Relaxed structures from a DFT study of the perfect screw dislocation in Ge (Fd-3m)

They can include metastable forms and reference structures, such as a clean host or a free molecule. Learned potentials proposed many of the starting structures, and made any amorphous part.

A clean dipole's atoms and cell (Ge576), relaxed in r2SCAN:
576
Lattice="21.3775 -19.7186 2.5753 20.7158 19.7186 -1.8756 0 0 16.0607" pbc="T T T"
Ge 30.221 10.259 -0.596
Ge 13.849 6.875 -0.478
Ge 13.888 9.339 -0.523
Ge 27.885 9.486 -0.422
Ge 25.572 6.221 -0.269
Ge 20.896 9.46 -0.252
Ge 16.209 10.194 -0.348
Ge 23.215 10.306 -0.276
Ge 16.21 12.661 -0.323
Ge 25.521 13.607 -0.312
Ge 18.612 6.138 -0.193
Ge 20.919 7 -0.183
Ge 23.197 12.768 -0.249
Ge 18.524 13.515 -0.24
Ge 18.511 15.978 -0.128
Ge 20.81 16.836 -0.107
Ge 5.854 0.467 0.098
Ge 18.753 3.689 0.079
Ge 20.724 19.297 0.08
Ge 16.494 2.825 0.166
Ge 5.746 2.925 0.269
Ge 16.517 0.354 0.389
Ge 8.084 3.719 0.478
Ge 14.303 -0.629 0.573
Ge 8.021 6.19 0.638
Ge 40.908 0.404 0.698
Ge 30.096 0.544 0.721
Ge 14.169 -3.05 0.787
Ge 27.883 -2.727 0.876
Ge 10.372 6.907 0.906
Ge 11.842 -3.877 0.959
Ge 36.15 3.622 0.982
Ge 10.39 9.378 1.024
Ge 11.851 -6.298 1.053
Ge 33.829 2.763 1.07
Ge 9.496 -6.995 1.323
Ge 31.421 6.977 1.33
Ge 31.411 9.441 1.374
Ge 12.71 10.177 1.42
Ge 30.526 -9.396 1.629
Ge 7.087 -2.781 1.583
Ge 15.082 6.08 1.635
Ge 29.065 6.28 1.601
Ge 26.723 10.301 1.624
Ge 30.544 -6.926 1.748
Ge 4.766 -3.64 1.672
Ge 29.074 3.859 1.694
Ge 17.392 9.403 1.689
Ge 24.394 9.481 1.718
Ge 19.709 10.254 1.747
Ge 26.708 12.772 1.656
Ge 15.035 13.484 1.666
Ge 13.033 2.709 1.778
Ge 22.097 6.18 1.839
Ge 17.4 6.942 1.762
Ge 24.416 7.017 1.764
Ge 19.693 12.714 1.77
Ge 22.006 13.563 1.773
Ge 10.82 -0.562 1.931
Ge 26.747 3.031 1.866
Ge 21.969 16.021 1.883
Ge 32.895 -6.208 2.016
Ge 2.296 0.434 1.991
Ge 22.142 3.723 2.037
Ge 6.997 -0.328 2.148
Ge 26.612 0.611 2.081
Ge 19.844 2.858 2.137
Ge 15.257 3.645 2.095
Ge 32.832 -3.738 2.175
Ge 24.399 -0.372 2.264
Ge 19.903 0.397 2.342
Ge 4.512 3.749 2.255
Ge 35.171 -2.944 2.384
Ge 17.608 -0.468 2.438
Ge 13.046 0.32 2.421
Ge 24.422 -2.844 2.488
Ge 22.163 -3.707 2.574
Ge 17.634 -2.927 2.636
Ge 35.062 -0.486 2.555
Ge 9.158 3.052 2.635
Ge 37.389 0.37 2.662
Ge 20.106 -16.855 2.76
Ge 22.406 -15.996 2.781
Ge 19.997 -7.019 2.836
Ge 22.305 -6.157 2.846
Ge 15.33 -3.788 2.802
Ge 22.393 -13.533 2.893
Ge 17.719 -12.786 2.902
Ge 17.702 -10.324 2.929
Ge 20.02 -9.478 2.905
Ge 15.344 -6.239 2.922
Ge 10.643 -2.883 2.893
Ge 15.395 -13.625 2.965
Ge 24.706 -12.679 2.976
Ge 24.707 -10.212 3.001
Ge 37.334 2.827 2.954
Ge 11.523 6.264 3.05
Ge 13.031 -9.504 3.075
Ge 13.018 -7.051 3.06
Ge 27.067 -6.893 3.131
Ge 9.106 0.65 3.108
Ge 27.029 -9.357 3.176
Ge 32.627 3.64 3.177
Ge 11.405 3.846 3.312
Ge 32.611 6.112 3.275
Ge 8.326 -6.132 3.384
Ge 30.176 0.562 3.358
Ge 30.227 10.277 3.424
Ge 8.321 -3.652 3.46
Ge 27.879 -2.628 3.508
Ge 13.888 9.38 3.501
Ge 30.272 2.98 3.633
Ge 13.883 6.91 3.567
Ge 27.894 9.492 3.623
Ge 3.56 -2.845 3.728
Ge 27.91 7.03 3.658
Ge 16.211 10.214 3.672
Ge 23.207 10.293 3.729
Ge 16.202 12.679 3.697
Ge 25.515 13.589 3.691
Ge 29.388 -6.117 3.768
Ge 18.589 6.127 3.81
Ge 25.581 6.225 3.787
Ge 20.906 6.984 3.824
Ge 20.888 9.445 3.759
Ge 23.193 12.754 3.757
Ge 18.516 13.528 3.779
Ge 25.619 3.77 3.915
Ge 18.473 15.992 3.89
Ge 20.784 16.841 3.915
Ge 34.102 -7.083 4.026
Ge 3.391 -0.395 4.002
Ge 27.917 -0.228 3.958
Ge 23.323 2.912 4.047
Ge 5.653 0.453 4.088
Ge 18.611 3.675 4.101
Ge 20.698 19.301 4.124
Ge 16.29 2.801 4.207
Ge 31.842 -2.97 4.319
Ge 23.333 0.456 4.28
Ge 5.608 2.929 4.275
Ge 36.398 -3.77 4.364
Ge 25.762 -3.614 4.434
Ge 21.056 -0.423 4.369
Ge 16.374 0.349 4.4
Ge 38.702 -2.916 4.451
Ge 7.832 3.896 4.489
Ge 21.073 -2.882 4.587
Ge 14.042 -0.452 4.572
Ge 38.628 -0.452 4.625
Ge 29.586 -3.812 4.739
Ge 18.781 -3.748 4.663
Ge 34.023 0.362 4.664
Ge 40.933 0.4 4.683
Ge 7.974 6.319 4.662
Ge 23.593 -16.824 4.751
Ge 18.935 -16.045 4.797
Ge 18.833 -6.206 4.832
Ge 14.119 -2.921 4.781
Ge 18.9 -13.58 4.9
Ge 21.218 -12.731 4.904
Ge 21.206 -10.266 4.924
Ge 16.525 -7.067 4.907
Ge 23.508 -6.938 4.902
Ge 11.788 -3.688 4.938
Ge 31.797 -0.577 4.941
Ge 25.881 -13.509 4.983
Ge 14.225 -12.802 5.008
Ge 14.21 -10.344 5.045
Ge 16.534 -9.52 4.95
Ge 23.526 -9.407 4.981
Ge 25.825 -6.057 5.01
Ge 36.143 3.648 5.009
Ge 10.313 7.113 4.989
Ge 11.813 -6.171 5.055
Ge 33.823 2.805 5.114
Ge 10.344 9.529 5.109
Ge 28.193 -12.67 5.17
Ge 28.21 -10.217 5.214
Ge 9.492 -6.971 5.348
Ge 31.424 6.953 5.336
Ge 31.405 9.423 5.384
Ge 12.707 10.199 5.47
Ge 30.573 -9.546 5.575
Ge 7.094 -2.823 5.569
Ge 29.104 6.153 5.628
Ge 26.706 10.326 5.639
Ge 30.603 -7.131 5.695
Ge 4.774 -3.666 5.674
Ge 9.118 0.559 5.746
Ge 29.128 3.669 5.746
Ge 15.091 6.039 5.674
Ge 17.39 9.389 5.702
Ge 24.382 9.502 5.733
Ge 26.692 12.784 5.675
Ge 15.036 13.491 5.7
Ge 17.408 6.919 5.782
Ge 24.391 7.048 5.777
Ge 19.71 10.247 5.759
Ge 19.697 12.712 5.779
Ge 22.016 13.561 5.783
Ge 26.797 2.902 5.903
Ge 11.331 3.793 5.943
Ge 22.083 6.187 5.851
Ge 21.982 16.026 5.886
Ge 32.942 -6.337 6.022
Ge 6.892 -0.38 6.019
Ge 22.136 3.73 6.02
Ge 2.288 0.434 6.058
Ge 26.875 0.433 6.112
Ge 19.844 2.864 6.097
Ge 33.085 -3.914 6.195
Ge 15.155 3.595 6.25
Ge 24.543 -0.367 6.284
Ge 19.861 0.405 6.315
Ge 4.519 3.752 6.32
Ge 35.308 -2.946 6.408
Ge 17.583 -0.474 6.404
Ge 9.075 2.952 6.365
Ge 24.627 -2.819 6.477
Ge 22.305 -3.693 6.583
Ge 17.594 -2.931 6.637
Ge 35.263 -0.471 6.595
Ge 13 0.21 6.725
Ge 37.525 0.377 6.681
Ge 20.132 -16.859 6.769
Ge 22.444 -16.01 6.793
Ge 15.298 -3.788 6.769
Ge 22.401 -13.547 6.905
Ge 17.724 -12.772 6.926
Ge 20.028 -9.463 6.925
Ge 20.01 -7.002 6.859
Ge 15.335 -6.243 6.896
Ge 22.327 -6.145 6.874
Ge 11.528 6.098 6.915
Ge 15.401 -13.607 6.993
Ge 24.714 -12.697 6.987
Ge 17.709 -10.311 6.954
Ge 24.705 -10.232 7.011
Ge 13.007 -7.048 7.025
Ge 37.357 2.827 6.955
Ge 13.023 -9.51 7.061
Ge 27.034 -6.928 7.116
Ge 10.644 -2.998 7.05
Ge 27.028 -9.398 7.182
Ge 13.038 2.61 7.176
Ge 32.595 3.634 7.223
Ge 10.742 -0.58 7.325
Ge 32.59 6.114 7.3
Ge 8.306 -6.13 7.409
Ge 29.511 -3.864 7.37
Ge 30.221 10.259 7.434
Ge 8.29 -3.657 7.506
Ge 13.888 9.339 7.507
Ge 29.393 -6.282 7.634
Ge 31.811 -0.668 7.579
Ge 13.849 6.875 7.553
Ge 27.899 7.032 7.623
Ge 27.885 9.486 7.608
Ge 3.583 -2.846 7.729
Ge 16.209 10.194 7.682
Ge 16.21 12.66 7.708
Ge 25.521 13.607 7.718
Ge 30.274 2.865 7.79
Ge 18.612 6.138 7.837
Ge 25.573 6.221 7.762
Ge 20.919 7.001 7.847
Ge 20.896 9.46 7.779
Ge 23.215 10.306 7.754
Ge 23.197 12.768 7.781
Ge 18.523 13.515 7.791
Ge 25.586 3.77 7.881
Ge 18.511 15.978 7.902
Ge 20.811 16.837 7.923
Ge 31.758 -3.071 8.048
Ge 3.526 -0.389 8.021
Ge 23.283 2.909 8.047
Ge 34.101 -7.067 8.088
Ge 5.852 0.467 8.127
Ge 18.754 3.689 8.11
Ge 20.724 19.296 8.11
Ge 23.308 0.45 8.245
Ge 16.495 2.825 8.196
Ge 21.014 -0.415 8.342
Ge 27.871 -0.338 8.262
Ge 5.746 2.925 8.299
Ge 36.404 -3.767 8.429
Ge 16.517 0.354 8.42
Ge 21.073 -2.876 8.547
Ge 38.701 -2.913 8.508
Ge 33.921 0.309 8.536
Ge 8.085 3.72 8.508
Ge 18.774 -3.741 8.646
Ge 25.66 -3.663 8.589
Ge 14.303 -0.629 8.603
Ge 38.621 -0.452 8.692
Ge 40.908 0.404 8.728
Ge 8.02 6.191 8.668
Ge 23.592 -16.821 8.808
Ge 18.947 -16.04 8.8
Ge 18.82 -6.198 8.844
Ge 14.17 -3.05 8.818
Ge 30.096 0.545 8.753
Ge 18.911 -13.581 8.911
Ge 21.224 -12.733 8.913
Ge 21.208 -10.272 8.936
Ge 16.5 -7.036 8.919
Ge 23.517 -6.96 8.921
Ge 27.884 -2.727 8.906
Ge 10.372 6.906 8.936
Ge 25.881 -13.501 9.017
Ge 14.208 -12.79 9.028
Ge 16.522 -9.499 8.965
Ge 23.525 -9.421 8.995
Ge 25.834 -6.098 9.048
Ge 11.843 -3.877 8.989
Ge 36.15 3.622 9.012
Ge 14.193 -10.319 9.06
Ge 11.851 -6.299 9.083
Ge 33.83 2.762 9.1
Ge 10.39 9.378 9.055
Ge 28.192 -12.653 9.233
Ge 28.207 -10.195 9.264
Ge 9.496 -6.996 9.353
Ge 31.421 6.977 9.361
Ge 31.411 9.441 9.404
Ge 12.71 10.177 9.45
Ge 7.087 -2.781 9.614
Ge 29.066 6.28 9.631
Ge 30.527 -9.396 9.659
Ge 4.766 -3.64 9.702
Ge 29.074 3.859 9.725
Ge 15.082 6.08 9.666
Ge 17.392 9.403 9.719
Ge 24.394 9.481 9.748
Ge 26.723 10.301 9.654
Ge 26.708 12.773 9.686
Ge 15.036 13.483 9.697
Ge 30.545 -6.924 9.778
Ge 13.033 2.709 9.808
Ge 17.4 6.942 9.792
Ge 24.417 7.017 9.795
Ge 19.709 10.254 9.778
Ge 19.693 12.715 9.801
Ge 22.006 13.563 9.803
Ge 26.747 3.031 9.896
Ge 22.097 6.18 9.869
Ge 21.97 16.022 9.913
Ge 32.897 -6.208 10.046
Ge 10.82 -0.562 9.962
Ge 2.296 0.434 10.022
Ge 26.614 0.611 10.111
Ge 15.258 3.645 10.125
Ge 22.142 3.723 10.068
Ge 32.832 -3.738 10.206
Ge 6.996 -0.328 10.178
Ge 19.844 2.858 10.167
Ge 24.4 -0.372 10.294
Ge 4.512 3.749 10.285
Ge 35.17 -2.943 10.415
Ge 19.903 0.398 10.372
Ge 24.422 -2.843 10.518
Ge 17.609 -0.468 10.468
Ge 13.046 0.32 10.452
Ge 22.163 -3.707 10.604
Ge 35.065 -0.484 10.586
Ge 17.634 -2.927 10.666
Ge 37.392 0.372 10.692
Ge 9.159 3.052 10.665
Ge 20.106 -16.854 10.79
Ge 22.405 -15.996 10.811
Ge 15.33 -3.788 10.833
Ge 22.394 -13.533 10.923
Ge 17.719 -12.786 10.933
Ge 20.02 -9.478 10.935
Ge 19.997 -7.019 10.866
Ge 22.305 -6.156 10.877
Ge 10.643 -2.884 10.923
Ge 15.395 -13.625 10.995
Ge 24.707 -12.679 11.006
Ge 17.702 -10.324 10.96
Ge 24.708 -10.212 11.032
Ge 15.344 -6.239 10.952
Ge 37.334 2.828 10.984
Ge 13.031 -9.504 11.106
Ge 13.018 -7.051 11.091
Ge 9.105 0.65 11.136
Ge 11.523 6.264 11.08
Ge 27.029 -9.357 11.207
Ge 27.068 -6.893 11.162
Ge 32.627 3.639 11.207
Ge 11.406 3.846 11.343
Ge 32.61 6.112 11.305
Ge 8.327 -6.132 11.414
Ge 30.175 0.563 11.39
Ge 8.322 -3.652 11.49
Ge 27.879 -2.629 11.538
Ge 13.889 9.38 11.532
Ge 30.227 10.277 11.454
Ge 13.883 6.91 11.598
Ge 30.272 2.98 11.664
Ge 27.91 7.03 11.689
Ge 27.894 9.492 11.653
Ge 16.211 10.214 11.702
Ge 16.202 12.678 11.727
Ge 25.515 13.589 11.721
Ge 29.389 -6.117 11.8
Ge 3.56 -2.845 11.758
Ge 18.589 6.127 11.84
Ge 25.581 6.225 11.818
Ge 20.889 9.445 11.789
Ge 23.208 10.293 11.76
Ge 23.193 12.754 11.787
Ge 18.516 13.528 11.809
Ge 25.619 3.77 11.945
Ge 20.907 6.984 11.855
Ge 18.473 15.992 11.92
Ge 20.785 16.841 11.944
Ge 3.391 -0.395 12.033
Ge 27.916 -0.228 11.989
Ge 34.102 -7.084 12.056
Ge 5.654 0.453 12.119
Ge 23.323 2.912 12.077
Ge 18.611 3.675 12.131
Ge 16.29 2.801 12.237
Ge 20.699 19.301 12.155
Ge 31.841 -2.971 12.349
Ge 23.333 0.456 12.31
Ge 5.609 2.928 12.306
Ge 36.398 -3.77 12.394
Ge 21.056 -0.423 12.399
Ge 16.374 0.349 12.43
Ge 25.761 -3.613 12.465
Ge 38.702 -2.916 12.481
Ge 7.832 3.896 12.519
Ge 21.073 -2.882 12.617
Ge 14.042 -0.452 12.602
Ge 18.781 -3.748 12.693
Ge 38.629 -0.452 12.656
Ge 34.024 0.362 12.695
Ge 40.934 0.399 12.714
Ge 7.975 6.319 12.692
Ge 23.593 -16.824 12.781
Ge 18.935 -16.044 12.828
Ge 29.585 -3.811 12.771
Ge 14.119 -2.92 12.811
Ge 18.901 -13.579 12.931
Ge 21.22 -12.73 12.935
Ge 16.525 -7.067 12.937
Ge 23.508 -6.937 12.932
Ge 18.833 -6.205 12.863
Ge 25.881 -13.509 13.013
Ge 14.224 -12.802 13.038
Ge 21.207 -10.265 12.955
Ge 16.534 -9.52 12.98
Ge 23.526 -9.407 13.012
Ge 25.825 -6.057 13.04
Ge 11.788 -3.688 12.968
Ge 31.798 -0.578 12.967
Ge 36.143 3.647 13.04
Ge 10.313 7.113 13.019
Ge 14.21 -10.344 13.075
Ge 11.813 -6.171 13.086
Ge 33.822 2.806 13.145
Ge 10.344 9.528 13.139
Ge 28.193 -12.67 13.201
Ge 28.209 -10.217 13.245
Ge 9.492 -6.971 13.378
Ge 31.424 6.953 13.366
Ge 31.405 9.424 13.414
Ge 12.707 10.199 13.5
Ge 30.573 -9.547 13.605
Ge 7.094 -2.824 13.599
Ge 30.604 -7.132 13.725
Ge 4.774 -3.666 13.705
Ge 15.091 6.039 13.704
Ge 29.103 6.153 13.659
Ge 17.391 9.389 13.733
Ge 26.706 10.326 13.669
Ge 26.692 12.784 13.706
Ge 15.036 13.491 13.731
Ge 9.119 0.559 13.774
Ge 29.128 3.67 13.776
Ge 17.408 6.919 13.812
Ge 24.391 7.049 13.807
Ge 24.382 9.502 13.764
Ge 19.71 10.247 13.79
Ge 19.698 12.712 13.809
Ge 22.016 13.561 13.814
Ge 26.797 2.903 13.933
Ge 22.083 6.187 13.881
Ge 21.981 16.026 13.917
Ge 6.893 -0.38 14.05
Ge 11.331 3.793 13.975
Ge 32.942 -6.337 14.052
Ge 2.289 0.434 14.089
Ge 26.874 0.434 14.142
Ge 19.843 2.864 14.127
Ge 22.136 3.73 14.051
Ge 33.084 -3.914 14.225
Ge 24.542 -0.367 14.314
Ge 19.86 0.405 14.345
Ge 15.155 3.595 14.28
Ge 4.518 3.752 14.35
Ge 35.308 -2.947 14.438
Ge 17.583 -0.474 14.434
Ge 9.075 2.952 14.395
Ge 24.626 -2.819 14.507
Ge 22.305 -3.693 14.613
Ge 35.263 -0.471 14.626
Ge 17.593 -2.931 14.667
Ge 37.526 0.376 14.711
Ge 20.132 -16.86 14.799
Ge 22.443 -16.01 14.823
Ge 15.297 -3.788 14.799
Ge 13 0.21 14.756
Ge 22.401 -13.546 14.935
Ge 20.01 -7.003 14.89
Ge 15.335 -6.243 14.926
Ge 22.327 -6.145 14.904
Ge 11.528 6.099 14.945
Ge 15.401 -13.608 15.022
Ge 17.724 -12.772 14.957
Ge 24.714 -12.697 15.017
Ge 17.709 -10.311 14.984
Ge 24.705 -10.232 15.042
Ge 20.028 -9.464 14.955
Ge 37.356 2.827 14.986
Ge 13.023 -9.51 15.091
Ge 13.007 -7.048 15.056
Ge 27.033 -6.928 15.147
Ge 10.644 -2.998 15.081
Ge 27.028 -9.398 15.213
Ge 13.038 2.61 15.207
Ge 32.595 3.634 15.254
Ge 32.59 6.114 15.33
Ge 8.306 -6.131 15.439
Ge 29.511 -3.865 15.402
Ge 10.741 -0.58 15.355
Ge 8.29 -3.658 15.537
Ge 31.81 -0.668 15.605
Ge 29.393 -6.283 15.664
Ge 27.898 7.033 15.654
Ge 3.582 -2.846 15.76
Ge 30.273 2.865 15.821
Ge 25.586 3.77 15.912
Ge 34.101 -7.066 16.119
Ge 31.759 -3.07 16.079
Ge 3.527 -0.389 16.052
Ge 23.283 2.909 16.078
Ge 27.87 -0.338 16.293
Ge 23.307 0.45 16.276
Ge 21.013 -0.416 16.372
Ge 36.405 -3.767 16.459
Ge 38.701 -2.912 16.538
Ge 25.659 -3.663 16.62
Ge 21.073 -2.877 16.577
Ge 33.92 0.31 16.565
Ge 18.774 -3.741 16.676
Ge 38.62 -0.452 16.723
Ge 23.592 -16.821 16.838
Ge 18.947 -16.04 16.831
Ge 18.91 -13.582 16.941
Ge 21.224 -12.733 16.944
Ge 16.5 -7.036 16.949
Ge 18.819 -6.198 16.875
Ge 25.881 -13.502 17.047
Ge 21.208 -10.272 16.967
Ge 16.522 -9.499 16.996
Ge 23.525 -9.421 17.025
Ge 23.516 -6.96 16.952
Ge 14.208 -12.791 17.058
Ge 14.193 -10.32 17.09
Ge 25.834 -6.098 17.078
Ge 28.192 -12.653 17.263
Ge 28.207 -10.195 17.294
